Relaxed structures from a DFT study of gaseous RhH3; name: rhodium trihydride

They can include metastable forms and fragments. An ion may have rearranged or come apart. Learned potentials proposed many of the starting structures.

The neutral form of RhH3 (3 H and 1 Rh atoms, singlet), relaxed in ωB97X-D3(BJ):
4
pbc="F F F"
Rh -0.221 -0.104 0.686
H 0.257 -1.097 -0.342
H 0.919 0.72 0.148
H -0.955 0.481 -0.492

The cation of RhH3 (3 H and 1 Rh atoms, charge +1, doublet), relaxed in ωB97X-D3(BJ):
4
pbc="F F F"
Rh -0.162 0.318 0.884
H -0.11 -0.284 -0.687
H 1.209 0.287 0.284
H -0.937 -0.321 -0.481

The anion of RhH3 (3 H and 1 Rh atoms, charge -1, doublet), relaxed in ωB97X-D3(BJ):
4
pbc="F F F"
Rh 0.27 -0.184 0.206
H -0.359 -1.674 -0.333
H 0.889 1.318 0.737
H -0.8 0.54 -0.609
